Relaxed structures: Pn-3m Ag2O(100) on P-3m1 BaMg2Bi2(10-11)

4 cells of Ag2O(100) on 2 of BaMg2Bi2(10-11), with [010] along [1-210]; the film is strained by +2.8% and −2.1% in the plane and −0.7% along its normal. The learned potential PET-MAD placed the film on the substrate, for up to three pairs of terminations. DFT then relaxed up to 6 Å on each side of the interface, with the rest of the substrate held and the rest of the film rigid, and the same atoms of each slab alone.

The interface (80 Ag, 12 Ba, 24 Bi, 24 Mg and 40 O atoms), relaxed in r2SCAN+rVV10:
180
Lattice="4.8605 0 0 0 18.5203 0 0 0 57.6" pbc="T T F"
Mg 2.426 4.896 7.013
Mg 4.857 14.156 7.013
Bi 4.859 6.357 7.304
Bi 2.428 15.617 7.304
Ba 2.429 8.946 7.59
Ba 4.859 18.207 7.59
Bi 2.429 2.222 7.834
Bi 4.859 11.483 7.834
Mg 4.859 3.629 8.735
Mg 2.429 12.89 8.735
Mg 0.001 6.782 10.239
Mg 2.432 16.042 10.239
Bi 2.43 8.273 11.092
Bi 4.86 17.533 11.092
Ba 2.43 1.607 11.375
Ba 0 10.867 11.375
Bi 0 4.191 11.631
Bi 2.43 13.451 11.631
Mg 2.43 5.658 12.457
Mg 0 14.918 12.457
Mg 2.43 8.728 14.041
Mg 0 17.988 14.041
Bi 2.43 0.936 14.867
Bi 0 10.196 14.867
Ba 0 3.52 15.124
Ba 2.43 12.78 15.124
Bi 2.43 6.104 15.381
Bi 0 15.364 15.381
Mg 0 7.572 16.207
Mg 2.43 16.832 16.207
Mg 2.43 1.382 17.79
Mg 0 10.642 17.79
Bi 0 2.849 18.617
Bi 2.43 12.109 18.617
Ba 2.43 5.433 18.873
Ba 0 14.693 18.873
Bi 0 8.017 19.13
Bi 2.43 17.277 19.13
Mg 0 0.225 19.956
Mg 2.43 9.485 19.956
Mg 0 3.295 21.54
Mg 2.43 12.555 21.54
Bi 2.43 4.763 22.366
Bi 0 14.023 22.366
Ba 4.822 7.369 22.634
Ba 2.464 16.636 22.599
Bi 0.047 0.654 22.905
Bi 2.367 9.925 22.897
Mg 2.479 2.076 23.647
Mg 4.777 11.381 23.678
Mg 2.461 5.308 25.245
Mg 0.044 14.563 25.273
Bi 2.552 16.022 26
Bi 4.82 6.765 26.158
Bi 2.904 2.69 26.498
Ba 2.3 9.322 26.568
Bi 4.797 11.998 26.556
Ba 0.2 18.458 26.764
Mg 0.477 4.1 27.513
Mg 2.198 13.453 27.626
Ag 3.06 6.007 28.189
Ag 3.261 15.957 28.665
Ag 2.308 1.465 28.873
Ag 3.635 11.173 28.866
O 2.06 9.577 28.979
O 1.389 4.803 29.058
O 0.824 18.273 29.176
O 1.887 14.17 29.397
Ag 2.938 8.257 30.23
Ag 0.227 5.867 30.347
Ag 4.706 1.05 30.411
Ag 2.552 3.789 30.436
Ag 0.884 10.407 30.486
Ag 0.428 15.166 30.476
Ag 2.25 17.602 30.599
Ag 2.906 13 30.773
O 3.821 16.38 31.416
O 3.798 2.534 31.525
O 3.906 7.03 31.549
O 4.168 11.427 31.48
Ag 2.652 1.327 32.726
Ag 0.258 3.57 32.698
Ag 2.692 5.891 32.714
Ag 0.296 8.156 32.712
Ag 2.89 10.377 32.727
Ag 0.424 12.669 32.685
Ag 2.707 15.208 32.717
Ag 0.182 17.452 32.722
O 1.523 0.055 33.863
O 1.523 4.685 33.863
O 1.523 9.315 33.863
O 1.523 13.945 33.863
Ag 0.308 1.217 35.036
Ag 2.736 3.525 35.034
Ag 0.308 5.847 35.036
Ag 2.736 8.155 35.034
Ag 0.308 10.477 35.036
Ag 2.736 12.785 35.034
Ag 0.308 15.107 35.036
Ag 2.736 17.415 35.034
O 3.952 2.374 36.211
O 3.952 7.004 36.211
O 3.952 11.634 36.211
O 3.952 16.264 36.211
Ag 2.739 1.208 37.382
Ag 0.309 3.53 37.385
Ag 2.739 5.838 37.382
Ag 0.309 8.16 37.385
Ag 2.739 10.468 37.382
Ag 0.309 12.79 37.385
Ag 2.739 15.098 37.382
Ag 0.309 17.42 37.385
O 1.523 0.055 38.56
O 1.523 4.685 38.56
O 1.523 9.315 38.56
O 1.523 13.945 38.56
Ag 0.308 1.217 39.734
Ag 2.736 3.525 39.731
Ag 0.308 5.847 39.734
Ag 2.736 8.155 39.731
Ag 0.308 10.477 39.734
Ag 2.736 12.785 39.731
Ag 0.308 15.107 39.734
Ag 2.736 17.415 39.731
O 3.952 2.374 40.909
O 3.952 7.004 40.909
O 3.952 11.634 40.909
O 3.952 16.264 40.909
Ag 2.739 1.208 42.079
Ag 0.309 3.53 42.082
Ag 2.739 5.838 42.079
Ag 0.309 8.16 42.082
Ag 2.739 10.468 42.079
Ag 0.309 12.79 42.082
Ag 2.739 15.098 42.079
Ag 0.309 17.42 42.082
O 1.523 0.055 43.257
O 1.523 4.685 43.257
O 1.523 9.315 43.257
O 1.523 13.945 43.257
Ag 0.308 1.217 44.431
Ag 2.736 3.525 44.428
Ag 0.308 5.847 44.431
Ag 2.736 8.155 44.428
Ag 0.308 10.477 44.431
Ag 2.736 12.785 44.428
Ag 0.308 15.107 44.431
Ag 2.736 17.415 44.428
O 3.952 2.374 45.606
O 3.952 7.004 45.606
O 3.952 11.634 45.606
O 3.952 16.264 45.606
Ag 2.719 1.214 46.789
Ag 0.316 3.539 46.781
Ag 2.719 5.844 46.789
Ag 0.316 8.169 46.781
Ag 2.719 10.474 46.789
Ag 0.316 12.799 46.781
Ag 2.719 15.104 46.789
Ag 0.316 17.429 46.781
O 1.496 0.081 47.997
O 1.496 4.711 47.997
O 1.496 9.341 47.997
O 1.496 13.971 47.997
Ag 0.058 1.169 49.048
Ag 0.058 5.799 49.048
Ag 0.058 10.429 49.048
Ag 0.058 15.059 49.048
Ag 2.672 3.388 49.1
Ag 2.672 8.018 49.1
Ag 2.672 12.648 49.1
Ag 2.672 17.278 49.1
O 3.645 2.107 50.345
O 3.645 6.737 50.345
O 3.645 11.367 50.345
O 3.645 15.997 50.345
Ag 0.378 3.547 50.571
Ag 0.378 8.177 50.571
Ag 0.378 12.807 50.571
Ag 0.378 17.437 50.571

The strained slab of Pn-3m Ag2O(100) alone (80 Ag and 40 O atoms), relaxed in r2SCAN+rVV10:
120
Lattice="4.8605 0 0 0 18.5203 0 0 0 35.84" pbc="T T F"
Ag 2.694 1.397 7.082
Ag 2.804 10.765 7.052
Ag 2.649 15.294 7.109
Ag 2.453 6.088 7.207
O 1.19 9.374 7.34
O 1.074 18.515 7.33
O 0.98 4.522 7.406
O 1.042 13.88 7.372
Ag 0.099 1.26 8.589
Ag 4.823 5.801 8.622
Ag 2.415 8.39 8.643
Ag 0.167 10.59 8.613
Ag 0.064 15.162 8.609
Ag 2.326 17.556 8.641
Ag 2.318 3.619 8.671
Ag 2.319 12.935 8.678
O 3.785 2.56 9.713
O 3.757 7.221 9.711
O 3.771 11.84 9.714
O 3.756 16.482 9.714
Ag 2.687 1.317 10.929
Ag 0.206 3.62 10.925
Ag 2.652 5.979 10.93
Ag 0.219 8.26 10.9
Ag 2.679 10.587 10.929
Ag 0.194 12.899 10.924
Ag 2.668 15.225 10.928
Ag 0.2 17.534 10.91
O 1.537 0.063 12.08
O 1.537 4.693 12.08
O 1.537 9.323 12.08
O 1.537 13.953 12.08
Ag 0.322 1.224 13.254
Ag 2.751 3.533 13.251
Ag 0.322 5.855 13.254
Ag 2.751 8.163 13.251
Ag 0.322 10.485 13.254
Ag 2.751 12.793 13.251
Ag 0.322 15.115 13.254
Ag 2.751 17.423 13.251
O 3.967 2.381 14.429
O 3.967 7.011 14.429
O 3.967 11.642 14.429
O 3.967 16.272 14.429
Ag 2.753 1.216 15.599
Ag 0.324 3.537 15.602
Ag 2.753 5.846 15.599
Ag 0.324 8.167 15.602
Ag 2.753 10.476 15.599
Ag 0.324 12.797 15.602
Ag 2.753 15.106 15.599
Ag 0.324 17.427 15.602
O 1.537 0.063 16.777
O 1.537 4.693 16.777
O 1.537 9.323 16.777
O 1.537 13.953 16.777
Ag 2.751 3.533 17.948
Ag 2.751 8.163 17.948
Ag 2.751 12.793 17.948
Ag 2.751 17.423 17.948
Ag 0.322 1.224 17.951
Ag 0.322 5.855 17.951
Ag 0.322 10.485 17.951
Ag 0.322 15.115 17.951
O 3.967 2.381 19.126
O 3.967 7.011 19.126
O 3.967 11.642 19.126
O 3.967 16.272 19.126
Ag 2.753 1.216 20.297
Ag 0.324 3.537 20.299
Ag 2.753 5.846 20.297
Ag 0.324 8.167 20.299
Ag 2.753 10.476 20.297
Ag 0.324 12.797 20.299
Ag 2.753 15.106 20.297
Ag 0.324 17.427 20.299
O 1.537 0.063 21.475
O 1.537 4.693 21.475
O 1.537 9.323 21.475
O 1.537 13.953 21.475
Ag 0.322 1.224 22.648
Ag 2.751 3.533 22.646
Ag 0.322 5.855 22.648
Ag 2.751 8.163 22.646
Ag 0.322 10.485 22.648
Ag 2.751 12.793 22.646
Ag 0.322 15.115 22.648
Ag 2.751 17.423 22.646
O 3.967 2.381 23.823
O 3.967 7.011 23.823
O 3.967 11.642 23.823
O 3.967 16.272 23.823
Ag 2.734 1.221 25.006
Ag 0.33 3.546 24.998
Ag 2.734 5.852 25.006
Ag 0.33 8.177 24.998
Ag 2.734 10.482 25.006
Ag 0.33 12.807 24.998
Ag 2.734 15.112 25.006
Ag 0.33 17.437 24.998
O 1.511 0.088 26.215
O 1.511 4.718 26.215
O 1.511 9.348 26.215
O 1.511 13.978 26.215
Ag 0.072 1.176 27.265
Ag 2.687 3.396 27.318
Ag 0.072 5.806 27.265
Ag 2.687 8.026 27.318
Ag 0.072 10.436 27.265
Ag 2.687 12.656 27.318
Ag 0.072 15.066 27.265
Ag 2.687 17.286 27.318
O 3.66 2.115 28.563
O 3.66 6.745 28.563
O 3.66 11.375 28.563
O 3.66 16.005 28.563
Ag 0.393 3.555 28.788
Ag 0.393 8.185 28.788
Ag 0.393 12.815 28.788
Ag 0.393 17.445 28.788
